Relaxed point defects in AlSi23C23N (Cm)

Each is one defect in a periodic cell, named by the atoms that it adds and removes. Nearby atoms may have rearranged, and its site needn't be the most stable one. Unless it was free, the lattice is the bulk crystal's, which may come from another functional.

One interstitial N atom (Al3C69N4Si69, charge -3), relaxed in r2SCAN:
145
Lattice="10.6675 0 -0.0001 5.3338 9.2397 -0.0001 -0.0028 0 15.1097" pbc="T T T"
Al 0.021 0.02 0.025
Si 8.018 1.579 0.008
Si 2.69 4.579 0.013
Si 5.344 6.147 0.007
Al 10.667 6.139 0.018
C 2.664 1.521 1.874
C 8.018 1.567 1.904
C 10.671 3.084 1.892
C 2.682 4.604 1.909
C 8.001 4.605 1.873
C 5.339 6.134 1.914
C 7.993 7.707 1.875
C 13.33 7.681 1.857
C 10.648 9.234 1.906
C 0.013 0.014 1.994
C 5.352 3.066 1.973
C 10.665 6.159 1.99
Si 1.768 -0.001 2.534
Si 4.452 1.536 2.52
Si 9.793 1.544 2.533
Si 1.779 3.073 2.501
Si 7.11 3.079 2.537
Si 4.46 4.601 2.532
Si 9.787 4.625 2.519
Si 7.107 6.153 2.496
Si 12.446 6.162 2.512
Si 9.783 7.693 2.525
Si 15.109 7.698 2.493
Si 12.448 9.228 2.47
C 1.79 -0.001 4.424
C 7.114 0.001 4.388
C 4.436 1.534 4.417
C 9.776 1.55 4.428
C 1.779 3.072 4.4
C 7.124 3.084 4.426
C 4.443 4.621 4.427
C 9.77 4.61 4.417
C 7.118 6.157 4.396
C 12.455 6.156 4.417
C 4.44 7.691 4.408
C 9.769 7.706 4.422
Si 3.555 0 5.049
Si 0.888 1.54 5.036
Si 6.222 1.54 5.021
Si 3.556 3.078 5.034
Si 6.223 4.62 5.034
Si 11.556 4.618 5.023
Si 3.557 6.16 5.043
Si 8.889 6.16 5.031
Si 6.22 7.698 5.022
Si 11.557 7.7 5.024
Si 14.223 9.238 5.026
Si 8.893 3.082 5.053
C 3.55 0.004 6.93
C 8.887 0.003 6.916
C 6.22 1.545 6.906
C 11.555 1.544 6.922
C 3.554 3.078 6.92
C 8.891 3.085 6.935
C 6.224 4.622 6.92
C 11.553 4.615 6.907
C 3.557 6.161 6.929
C 8.883 6.161 6.916
C 6.223 7.7 6.908
C 11.551 7.705 6.915
Si 13.327 4.617 7.55
Si 10.663 6.154 7.543
Si 0.003 0 7.552
Si 5.329 0.014 7.551
Si 2.662 1.544 7.562
Si 7.993 1.545 7.552
Si 5.332 3.084 7.558
Si 10.668 3.083 7.568
Si 7.997 4.624 7.562
Si 5.34 6.165 7.557
Si 7.996 7.701 7.558
Si 13.331 7.704 7.56
C 0.008 0.002 9.429
C 5.321 0.026 9.424
C 2.659 1.547 9.444
C 7.987 1.552 9.425
C 5.329 3.086 9.449
C 7.994 4.625 9.444
C 13.321 4.611 9.422
C 10.654 6.147 9.416
C 5.349 6.167 9.435
C 7.994 7.702 9.443
C 13.325 7.706 9.437
C 10.667 3.084 9.463
Si 3.563 6.143 10.049
Si 11.517 7.705 10.044
Si 3.548 0.004 10.071
Si 8.894 0.021 10.067
Si 0.886 1.537 10.091
Si 6.223 1.543 10.101
Si 3.549 3.086 10.084
Si 8.879 3.081 10.074
Si 6.219 4.623 10.09
Si 11.559 4.635 10.102
Si 8.885 6.162 10.081
Si 6.214 7.707 10.107
C 3.613 6.047 11.845
C 11.392 7.701 11.835
C 3.52 0.013 11.942
C 8.944 0.112 11.873
C 8.884 3.105 11.944
C 6.226 1.54 11.989
C 0.901 1.553 11.986
C 3.552 3.065 11.961
C 6.233 4.604 11.985
C 11.563 4.646 11.993
C 8.858 6.152 11.959
C 6.2 7.709 11.993
Si 4.439 1.526 12.591
Si 9.772 1.568 12.575
Si 7.128 3.07 12.577
Si 12.452 3.098 12.594
Si 4.441 4.607 12.579
Si 9.776 4.631 12.593
Si 7.091 6.166 12.588
Si 12.508 6.273 12.608
Si 9.736 7.709 12.559
Si 12.491 9.132 12.639
Si 7.101 9.235 12.574
Si 14.944 7.69 12.665
N 13.251 7.68 13.265
N 1.86 0.001 14.444
C 4.39 1.496 14.443
C 9.743 1.602 14.445
N 7.182 3.119 14.445
C 9.743 4.559 14.447
C 9.762 7.756 14.437
C 1.77 3.043 14.484
C 4.418 4.664 14.45
C 7.132 6.145 14.477
C 7.034 0.18 14.585
N 12.44 5.961 14.591
C 4.579 7.65 14.557
Si 13.383 7.708 14.975
Si 5.302 0.032 15.106
Si 2.688 1.53 15.083
Al 5.333 3.071 15.105
Si 10.644 3.077 15.088
Si 8.038 4.624 15.082
Si 8.037 7.693 15.083

One interstitial N atom (Al3C69N4Si69, charge -2, atomic moments summing to 0.6 μB), relaxed in r2SCAN:
145
Lattice="10.6675 0 -0.0001 5.3338 9.2397 -0.0001 -0.0028 0 15.1097" pbc="T T T"
Si 5.288 0.038 0.005
Al 10.654 0.018 0.003
Si 8.011 1.588 0.015
Al 5.324 3.072 -0.001
Si 2.677 4.573 0.019
Al 10.646 6.133 0.028
C 2.655 1.52 1.875
C 8.008 1.569 1.904
C 10.662 3.083 1.89
C 2.672 4.606 1.908
C 7.989 4.608 1.872
C 5.323 6.145 1.894
C 7.987 7.708 1.875
C 13.312 7.682 1.86
C 10.642 9.237 1.907
C 10.669 0.006 1.973
C 5.343 3.07 1.971
C 10.658 6.157 1.993
Si 4.444 1.54 2.523
Si 9.786 1.542 2.531
Si 7.101 3.081 2.541
Si 12.438 3.073 2.504
Si 4.451 4.604 2.53
Si 9.777 4.624 2.523
Si 7.097 6.156 2.493
Si 12.434 6.158 2.523
Si 9.776 7.694 2.529
Si 15.098 7.7 2.496
Si 7.093 9.237 2.531
Si 12.436 9.235 2.482
C 1.785 0 4.421
C 7.11 0.001 4.392
C 4.433 1.534 4.417
C 9.775 1.549 4.424
C 1.777 3.075 4.4
C 7.12 3.083 4.428
C 4.441 4.623 4.424
C 9.767 4.611 4.417
C 7.111 6.159 4.393
C 12.452 6.156 4.422
C 9.766 7.707 4.423
C 15.102 7.692 4.404
Si 8.888 0 5.025
Si 6.219 1.54 5.026
Si 11.555 1.542 5.035
Si 3.555 3.079 5.034
Si 6.222 4.62 5.034
Si 11.552 4.618 5.027
Si 3.555 6.16 5.044
Si 8.886 6.16 5.031
Si 6.217 7.7 5.021
Si 11.554 7.7 5.027
Si 3.553 0.001 5.05
Si 8.891 3.082 5.052
C 3.556 0.002 6.934
C 8.89 0.003 6.915
C 0.892 1.545 6.922
C 6.221 1.542 6.914
C 3.557 3.079 6.92
C 8.894 3.084 6.935
C 6.227 4.621 6.92
C 11.554 4.618 6.913
C 3.56 6.16 6.93
C 8.888 6.161 6.92
C 6.225 7.7 6.907
C 11.556 7.704 6.919
Si 0.007 0.002 7.546
Si 7.997 1.546 7.549
Si 2.662 4.616 7.547
Si 5.335 0.008 7.559
Si 2.668 1.544 7.56
Si 5.335 3.083 7.557
Si 10.672 3.083 7.565
Si 8.002 4.624 7.559
Si 5.345 6.163 7.552
Si 10.668 6.159 7.551
Si 7.999 7.701 7.556
Si 13.336 7.704 7.556
C 0.017 0.004 9.426
C 5.338 0.014 9.446
C 2.671 1.542 9.445
C 7.994 1.555 9.424
C 2.661 4.608 9.421
C 8.005 4.627 9.444
C 5.358 6.163 9.432
C 10.671 6.157 9.438
C 8.003 7.7 9.443
C 13.345 7.706 9.439
C 5.337 3.084 9.451
C 10.676 3.084 9.463
Si 3.572 6.135 10.034
Si 3.557 -0.001 10.072
Si 8.905 0.03 10.052
Si 0.897 1.537 10.085
Si 6.233 1.545 10.1
Si 3.556 3.082 10.079
Si 8.889 3.084 10.07
Si 6.231 4.621 10.083
Si 11.569 4.631 10.1
Si 8.896 6.165 10.081
Si 6.225 7.706 10.088
Si 11.559 7.703 10.066
C 3.627 6.043 11.836
C 3.54 0.002 11.945
C 8.955 0.114 11.867
C 8.894 3.106 11.942
C 11.47 7.7 11.904
C 0.914 1.546 11.983
C 6.236 1.546 11.993
C 3.561 3.062 11.959
C 6.247 4.605 11.982
C 11.575 4.636 11.997
C 8.879 6.161 11.963
C 6.21 7.707 11.979
Si 4.444 1.525 12.593
Si 9.788 1.576 12.571
Si 1.794 3.087 12.595
Si 7.14 3.077 12.579
Si 4.455 4.598 12.573
Si 9.783 4.631 12.595
Si 7.103 6.168 12.585
Si 12.544 6.201 12.63
Si 9.759 7.708 12.587
Si 14.986 7.694 12.579
Si 7.113 9.231 12.572
Si 12.525 9.198 12.652
N 13.259 7.668 13.265
C 4.376 1.496 14.444
C 9.73 1.606 14.438
N 7.171 3.119 14.445
C 9.727 4.561 14.447
C 4.401 4.66 14.441
N 7.173 9.232 14.441
C 1.76 3.043 14.483
C 7.106 6.158 14.474
C 4.489 7.648 14.496
C 9.754 7.757 14.451
C 7.025 0.18 14.583
N 12.425 5.962 14.586
Si 13.303 7.715 15.013
Si 2.672 1.529 15.089
Si 10.633 3.079 15.09
Si 8.02 4.628 15.087
Si 5.304 6.142 15.098
Si 8.024 7.695 15.09

One interstitial C atom (Al3C70N3Si69, charge +2), loosely relaxed in r2SCAN:
145
Lattice="10.6675 0 -0.0001 5.3338 9.2397 -0.0001 -0.0028 0 15.1097" pbc="T T T"
Al 5.319 3.074 0.01
Al 10.647 6.157 0.01
C 5.355 6.107 1.833
C 0.029 0.048 1.931
C 2.665 1.535 1.875
C 7.982 1.554 1.881
C 10.653 3.076 1.896
C 7.999 4.597 1.874
C 13.319 4.629 1.88
C 7.989 7.709 1.876
C 13.33 7.686 1.877
C 10.655 9.238 1.894
C 5.333 3.085 1.98
C 10.671 6.162 1.977
Si 4.505 7.699 2.172
Si 1.792 0.013 2.521
Si 7.091 0.013 2.499
Si 4.448 1.549 2.523
Si 9.76 1.549 2.519
Si 7.089 3.085 2.542
Si 12.426 3.075 2.503
Si 4.431 4.61 2.52
Si 9.783 4.621 2.521
Si 7.127 6.143 2.481
Si 12.424 6.147 2.537
Si 9.782 7.696 2.526
C 4.96 7.681 4.015
C 1.828 0.038 4.418
C 7.03 0.03 4.403
C 9.743 1.539 4.429
C 4.419 1.554 4.419
C 7.099 3.088 4.434
C 12.423 3.071 4.404
C 4.413 4.643 4.432
C 9.759 4.595 4.419
C 7.162 6.111 4.392
C 12.38 6.134 4.433
C 9.756 7.707 4.424
C 14.591 7.712 4.754
Si 3.524 3.069 5.05
Si 8.923 6.138 5.05
Si 3.586 0.022 5.068
Si 11.537 1.539 5.056
Si 6.169 1.58 5.051
Si 8.861 3.098 5.069
Si 6.208 4.622 5.058
Si 11.508 4.581 5.051
Si 6.506 7.691 5.072
Si 11.514 7.702 5.056
Si 8.694 0.204 5.166
Si 14.042 5.973 5.188
C 3.546 0.003 6.948
C 6.199 1.548 6.94
C 11.536 1.543 6.935
C 3.53 3.079 6.938
C 6.203 4.622 6.938
C 11.533 4.611 6.94
C 8.878 6.16 6.934
C 6.207 7.698 6.909
C 11.539 7.703 6.939
C 8.849 0.026 6.994
C 8.866 3.085 6.953
C 14.189 6.139 7.011
Si 5.32 0.006 7.586
Si 10.654 0.012 7.567
Si 2.647 1.538 7.575
Si 7.959 1.575 7.614
Si 5.307 3.084 7.578
Si 10.642 3.079 7.585
Si 7.982 4.629 7.576
Si 13.294 4.588 7.613
Si 5.324 6.152 7.58
Si 10.652 6.158 7.577
Si 8.002 7.701 7.582
Si 13.296 7.704 7.602
C 5.321 0.002 9.478
C 2.646 1.541 9.459
C 7.975 1.548 9.482
C 5.312 3.082 9.467
C 10.649 3.079 9.478
C 7.981 4.626 9.46
C 13.31 4.611 9.482
C 5.321 6.163 9.471
C 10.653 6.16 9.466
C 7.982 7.699 9.459
C 13.313 7.703 9.474
C 15.984 9.238 9.457
Si 3.536 0.002 10.078
Si 8.871 0.002 10.092
Si 6.202 1.547 10.104
Si 11.542 1.536 10.092
Si 3.536 3.073 10.095
Si 8.866 3.088 10.087
Si 6.209 4.615 10.092
Si 11.537 4.621 10.103
Si 8.875 6.159 10.086
Si 14.202 6.159 10.082
Si 6.209 7.705 10.091
Si 11.54 7.696 10.101
C 8.876 0.001 11.972
C 6.21 1.548 11.999
C 11.545 1.531 11.992
C 3.538 3.072 11.97
C 8.869 3.086 11.956
C 6.211 4.612 11.99
C 11.544 4.625 11.998
C 8.878 6.16 11.965
C 14.205 6.16 11.957
C 6.214 7.706 11.992
C 11.546 7.692 11.997
C 8.874 9.239 11.951
Si 1.786 -0.001 12.576
Si 7.101 0 12.596
Si 4.422 1.533 12.604
Si 9.753 1.55 12.594
Si 7.113 3.08 12.587
Si 12.435 3.077 12.597
Si 4.418 4.615 12.588
Si 9.756 4.616 12.604
Si 7.11 6.156 12.585
Si 12.446 6.157 12.583
Si 9.756 7.702 12.6
Si 15.091 7.696 12.596
C 9.727 1.601 14.444
C 4.394 4.655 14.435
N 12.497 6.156 14.449
N 7.173 9.237 14.441
C 4.404 1.484 14.453
N 7.164 3.076 14.451
C 12.425 3.075 14.483
C 9.739 4.565 14.453
C 7.102 6.151 14.467
C 15.073 7.641 14.467
C 9.735 7.75 14.451
C 12.423 9.238 14.482
Si 5.311 6.12 15.043
Al 10.668 0.027 15.06
Si 2.69 1.543 15.098
Si 8.014 1.538 15.099
Si 10.629 3.079 15.101
Si 2.68 4.612 15.097
Si 8.024 4.61 15.095
Si 8.02 7.693 15.092
Si 13.329 7.693 15.077
Si 10.624 9.236 15.1

One interstitial C atom (Al3C70N3Si69, charge +4), loosely relaxed in r2SCAN:
145
Lattice="10.6675 0 -0.0001 5.3338 9.2397 -0.0001 -0.0028 0 15.1097" pbc="T T T"
Si 8.042 1.554 0.012
Al 5.358 3.105 0.015
Si 10.623 3.093 0.006
Si 2.687 4.609 0.005
Si 8.022 4.628 0.004
Si 5.29 6.146 0.005
Al 10.693 6.133 0.014
Si 13.377 7.681 0.011
Al 10.569 -0.001 0.054
Si 2.542 1.536 0.05
Si 7.878 7.701 0.051
Si 5.48 -0.001 0.17
C 2.654 1.525 1.888
C 7.992 1.55 1.883
C 5.325 3.053 1.946
C 10.654 3.087 1.888
C 7.984 4.604 1.872
C 13.317 4.634 1.873
C 5.321 6.151 1.887
C 10.659 6.186 1.946
C 7.988 7.713 1.888
C 13.326 7.688 1.882
C 5.335 -0.001 1.962
C 10.66 -0.001 1.991
Si 9.782 1.542 2.549
Si 7.097 3.072 2.548
Si 12.422 3.097 2.521
Si 4.436 4.612 2.531
Si 9.771 4.627 2.53
Si 7.089 6.141 2.521
Si 12.431 6.167 2.547
Si 4.448 7.697 2.548
Si 1.742 0 2.567
Si 7.14 -0.001 2.553
Si 4.437 1.552 2.565
Si 9.772 7.687 2.565
C 1.784 0 4.436
C 7.116 0 4.419
C 4.432 1.534 4.431
C 9.769 1.551 4.427
C 7.113 3.081 4.422
C 12.442 3.079 4.401
C 4.433 4.62 4.412
C 9.768 4.621 4.412
C 7.109 6.16 4.4
C 12.446 6.16 4.422
C 9.766 7.706 4.431
C 15.103 7.69 4.425
Si 8.896 0.001 5.045
Si 6.221 1.543 5.04
Si 11.55 1.544 5.041
Si 3.548 3.083 5.04
Si 8.887 3.084 5.049
Si 6.214 4.62 5.033
Si 11.549 4.621 5.032
Si 3.553 6.158 5.049
Si 8.882 6.159 5.04
Si 6.216 7.696 5.04
Si 11.555 7.699 5.04
Si 3.551 0.001 5.057
C 3.559 0.001 6.949
C 8.891 0.001 6.929
C 0.889 1.541 6.935
C 6.223 1.542 6.932
C 3.552 3.081 6.933
C 8.892 3.083 6.934
C 6.22 4.624 6.921
C 11.554 4.617 6.921
C 3.558 6.159 6.933
C 8.887 6.16 6.932
C 6.223 7.7 6.934
C 11.557 7.7 6.932
Si 5.343 0.002 7.536
Si 2.663 1.544 7.539
Si 8.006 1.542 7.543
Si 5.335 3.088 7.541
Si 7.995 4.616 7.541
Si 13.33 4.626 7.541
Si 10.669 6.155 7.541
Si 7.997 7.698 7.538
Si 13.34 7.702 7.543
Si 10.665 0.001 7.551
Si 10.669 3.082 7.553
Si 5.334 6.161 7.552
C 8.008 1.539 9.44
C 5.336 3.086 9.447
C 7.997 4.614 9.436
C 13.331 4.628 9.435
C 10.671 6.155 9.447
C 13.343 7.703 9.44
C 0 0.001 9.457
C 5.357 0.001 9.483
C 2.669 1.543 9.476
C 10.677 3.078 9.462
C 5.344 6.164 9.462
C 8.004 7.698 9.475
Si 3.572 0 9.909
Si 6.249 1.564 10.04
Si 3.557 3.108 10.027
Si 8.892 3.078 10.044
Si 8.891 6.132 10.027
Si 3.559 6.163 10.043
Si 11.584 7.677 10.04
Si 8.887 0.001 10.06
Si 11.547 1.532 10.069
Si 6.229 4.622 10.061
Si 11.564 4.618 10.061
Si 6.215 7.709 10.069
C 3.531 3.137 11.925
C 8.892 3.073 11.932
C 8.867 6.102 11.924
C 3.56 6.167 11.931
C 8.88 0 11.962
C 0.888 1.537 11.984
C 6.255 1.568 11.964
C 6.227 4.617 11.977
C 11.561 4.624 11.977
C 6.225 7.705 11.983
C 11.589 7.672 11.963
C 3.607 -0.001 12.227
Si 4.505 1.721 12.448
Si 9.84 7.516 12.446
Si 1.662 0.001 12.632
Si 9.748 1.544 12.594
Si 7.151 3.103 12.567
Si 12.434 3.086 12.582
Si 9.777 4.582 12.574
Si 4.444 4.658 12.574
Si 12.487 6.136 12.566
Si 7.101 6.154 12.582
Si 15.085 7.696 12.593
Si 12.451 9.239 12.586
C 9.397 9.238 13.642
C 4.323 1.268 14.338
C 9.663 7.969 14.335
C 9.73 1.615 14.442
N 7.159 3.068 14.432
C 4.398 4.638 14.425
C 9.733 4.601 14.425
N 12.495 6.167 14.431
C 4.401 7.624 14.44
C 12.429 3.081 14.466
C 7.096 6.157 14.465
N 7.067 9.239 14.484
C 12.464 9.238 14.482

One interstitial C atom (Al3C70N3Si69, charge -2), loosely relaxed in r2SCAN:
145
Lattice="10.6675 0 -0.0001 5.3338 9.2397 -0.0001 -0.0028 0 15.1097" pbc="T T T"
Al 5.37 3.096 0.004
Al 10.657 6.143 0.004
Al 15.945 9.196 0.007
N 1.844 0.512 0.241
Si 2.822 1.838 0.153
C 8.014 7.661 1.824
C 5.315 0.024 1.897
C 7.993 1.561 1.871
C 10.687 3.079 1.901
C 8.016 4.601 1.87
C 13.337 4.694 1.879
C 5.334 6.172 1.881
C 13.31 7.702 1.875
C 2.784 1.746 2.034
C 5.385 3.115 1.973
C 10.679 6.164 1.969
C 15.932 9.224 1.982
Si 1.794 0.088 2.176
Si 7.098 0.013 2.492
Si 9.788 1.526 2.519
Si 7.127 3.094 2.536
Si 4.462 4.638 2.514
Si 9.796 4.626 2.516
Si 7.116 6.17 2.484
Si 12.43 6.19 2.539
Si 9.765 7.701 2.502
Si 15.106 7.709 2.527
Si 4.503 1.602 2.583
Si 12.458 3.161 2.562
C 1.797 0.021 4.335
C 7.116 0.011 4.396
C 9.773 1.557 4.417
C 7.134 3.087 4.428
C 12.439 3.122 4.442
C 4.44 4.634 4.415
C 9.775 4.622 4.418
C 7.114 6.163 4.385
C 12.451 6.174 4.43
C 9.771 7.715 4.404
C 15.101 7.688 4.421
C 4.473 1.551 4.458
Si 3.536 0.014 5.01
Si 8.897 0.004 5.022
Si 0.905 1.531 4.995
Si 6.239 1.548 5.048
Si 3.559 3.091 5.039
Si 8.901 3.086 5.048
Si 6.227 4.629 5.021
Si 8.888 6.171 5.017
Si 14.223 6.167 5.048
Si 6.24 7.736 4.979
Si 11.549 7.714 5.023
Si 11.549 4.64 5.051
C 3.556 0.003 6.919
C 8.89 0.001 6.919
C 0.89 1.542 6.909
C 6.235 1.541 6.933
C 3.556 3.085 6.928
C 8.894 3.082 6.938
C 6.224 4.619 6.914
C 11.55 4.63 6.937
C 8.888 6.162 6.914
C 14.219 6.157 6.933
C 6.225 7.701 6.899
C 11.555 7.705 6.918
Si 0.005 0 7.54
Si 5.334 0.003 7.548
Si 2.664 1.539 7.543
Si 8 4.623 7.549
Si 5.334 6.159 7.537
Si 7.998 7.703 7.538
Si 13.333 7.702 7.549
Si 8.007 1.539 7.559
Si 5.335 3.079 7.55
Si 10.672 3.078 7.555
Si 13.33 4.62 7.557
Si 10.663 6.167 7.554
C 2.663 1.535 9.433
C 8.001 1.53 9.448
C 5.331 3.066 9.443
C 2.658 4.609 9.444
C 7.995 4.615 9.442
C 5.326 6.137 9.429
C 10.664 6.157 9.449
C 7.996 7.689 9.429
C 13.332 7.694 9.441
C 5.334 9.229 9.441
C 10.673 9.232 9.442
C 10.668 3.073 9.453
Si 0.893 1.53 10.081
Si 6.224 1.529 10.077
Si 3.55 3.068 10.071
Si 8.885 3.072 10.066
Si 6.217 4.599 10.069
Si 11.552 4.616 10.08
Si 3.548 6.146 10.06
Si 8.883 6.155 10.074
Si 6.214 7.67 10.053
Si 11.558 7.692 10.076
Si 8.889 9.232 10.052
Si 14.226 9.23 10.077
C 3.55 3.068 11.949
C 8.884 3.065 11.938
C 14.207 6.139 11.932
C 6.2 7.634 11.911
C 8.889 9.231 11.908
C 0.895 1.525 11.969
C 6.219 1.526 11.973
C 6.214 4.576 11.962
C 11.553 4.614 11.974
C 8.885 6.147 11.955
C 11.559 7.683 11.97
C 14.223 9.225 11.959
Si 7.098 9.166 12.541
Si 4.417 1.522 12.595
Si 9.781 1.525 12.601
Si 1.788 3.07 12.598
Si 7.125 3.051 12.573
Si 4.427 4.606 12.594
Si 9.767 4.6 12.598
Si 7.104 6.118 12.577
Si 12.45 6.15 12.577
Si 4.433 7.671 12.598
Si 9.761 7.703 12.593
Si 12.447 9.226 12.593
C 6.984 8.802 14.288
C 4.439 1.526 14.44
C 9.742 1.587 14.441
N 7.189 3.03 14.43
C 9.755 4.538 14.445
C 4.405 4.667 14.443
C 7.094 5.989 14.447
N 12.478 6.171 14.431
C 14.999 7.593 14.438
C 9.767 7.73 14.438
C 12.458 3.195 14.47
C 12.417 9.234 14.475
Si 8.014 7.522 15.033
Si 5.267 0.003 15.102
Si 8.03 1.515 15.091
Si 10.673 3.055 15.104
Si 8.035 4.546 15.086
Si 13.353 4.688 15.092
Si 5.304 6.15 15.084
Si 13.323 7.692 15.093

One interstitial C atom (Al3C70N3Si69, charge +1, atomic moments summing to 0.6 μB), relaxed in r2SCAN:
145
Lattice="10.6675 0 -0.0001 5.3338 9.2397 -0.0001 -0.0028 0 15.1097" pbc="T T T"
Al 5.32 3.069 0.009
Al 10.651 6.152 0.012
C 5.37 6.077 1.79
C 0.031 0.022 1.935
C 2.671 1.529 1.873
C 7.988 1.545 1.887
C 10.656 3.062 1.901
C 8.004 4.59 1.87
C 13.32 4.622 1.876
C 7.992 7.705 1.875
C 13.345 7.668 1.885
C 10.666 9.228 1.9
C 5.337 3.074 1.975
C 10.667 6.152 1.974
Si 4.531 7.644 2.241
Si 1.792 0.01 2.527
Si 4.456 1.542 2.526
Si 9.768 1.523 2.534
Si 7.092 3.079 2.543
Si 12.431 3.069 2.504
Si 4.44 4.606 2.511
Si 9.782 4.609 2.525
Si 7.123 6.136 2.478
Si 12.42 6.139 2.543
Si 9.783 7.689 2.529
Si 12.443 9.238 2.516
C 4.964 7.669 4.016
C 7.042 0.034 4.419
C 1.863 0.065 4.418
C 9.746 1.529 4.446
C 4.434 1.565 4.421
C 7.097 3.094 4.433
C 12.424 3.076 4.404
C 9.745 4.588 4.42
C 4.404 4.659 4.421
C 7.158 6.129 4.388
C 12.339 6.112 4.43
C 9.756 7.712 4.425
C 14.569 7.719 4.795
Si 3.529 3.083 5.042
Si 6.201 4.64 5.046
Si 11.493 4.579 5.047
Si 8.912 6.142 5.043
Si 6.472 7.737 5.034
Si 3.596 0.036 5.064
Si 11.546 1.543 5.053
Si 6.179 1.583 5.052
Si 8.858 3.09 5.07
Si 14.018 6.02 5.148
Si 11.517 7.701 5.051
Si 8.723 0.166 5.207
C 3.548 0.01 6.948
C 11.536 1.549 6.938
C 6.197 1.559 6.946
C 3.529 3.089 6.934
C 6.199 4.635 6.931
C 11.526 4.613 6.94
C 8.872 6.167 6.931
C 6.201 7.715 6.898
C 11.535 7.709 6.94
C 8.834 0.06 7.041
C 8.863 3.091 6.957
C 14.174 6.144 6.999
Si 5.319 0.014 7.584
Si 10.644 0.02 7.57
Si 2.648 1.546 7.569
Si 7.954 1.588 7.631
Si 5.305 3.095 7.572
Si 10.64 3.083 7.584
Si 7.978 4.635 7.569
Si 13.291 4.599 7.603
Si 5.31 6.167 7.558
Si 10.649 6.163 7.572
Si 7.991 7.71 7.569
Si 13.296 7.715 7.599
C 5.32 0.007 9.48
C 10.649 0.003 9.462
C 2.645 1.544 9.456
C 7.968 1.561 9.498
C 5.31 3.089 9.466
C 10.647 3.082 9.481
C 7.979 4.631 9.457
C 13.307 4.614 9.478
C 5.316 6.17 9.461
C 10.651 6.164 9.464
C 7.979 7.703 9.454
C 13.308 7.707 9.475
Si 3.533 0.003 10.075
Si 8.867 0.008 10.091
Si 11.541 1.537 10.092
Si 6.199 1.553 10.107
Si 3.533 3.076 10.089
Si 8.864 3.093 10.091
Si 6.207 4.623 10.084
Si 11.536 4.624 10.1
Si 8.873 6.164 10.081
Si 14.198 6.164 10.076
Si 6.206 7.708 10.088
Si 11.538 7.699 10.1
C 8.872 9.237 11.95
C 8.875 0.001 11.972
C 6.208 1.547 12.003
C 11.544 1.531 11.992
C 3.537 3.069 11.965
C 8.87 3.087 11.96
C 6.212 4.612 11.984
C 11.546 4.624 11.997
C 8.881 6.159 11.961
C 14.206 6.157 11.951
C 6.214 7.704 11.989
C 11.546 7.692 11.998
Si 4.421 1.53 12.605
Si 9.753 1.547 12.598
Si 7.113 3.079 12.589
Si 12.436 3.074 12.598
Si 4.417 4.611 12.583
Si 9.759 4.615 12.605
Si 7.113 6.155 12.58
Si 12.448 6.156 12.584
Si 9.757 7.702 12.601
Si 15.091 7.693 12.594
Si 7.118 9.237 12.579
Si 12.436 9.238 12.6
C 9.73 1.593 14.446
C 4.393 4.646 14.423
N 12.5 6.15 14.447
N 7.173 9.232 14.439
C 4.407 1.477 14.453
N 7.167 3.073 14.45
C 12.426 3.069 14.482
C 9.744 4.559 14.453
C 7.111 6.147 14.455
C 4.41 7.631 14.455
C 9.738 7.746 14.451
C 12.429 9.231 14.486
Si 5.318 6.109 15.034
Al 10.665 0.011 15.078
Si 2.692 1.536 15.099
Si 8.017 1.531 15.106
Si 10.63 3.07 15.106
Si 2.683 4.606 15.097
Si 8.027 4.607 15.096
Si 8.021 7.689 15.094
Si 13.343 7.685 15.089
Si 10.63 9.23 15.107
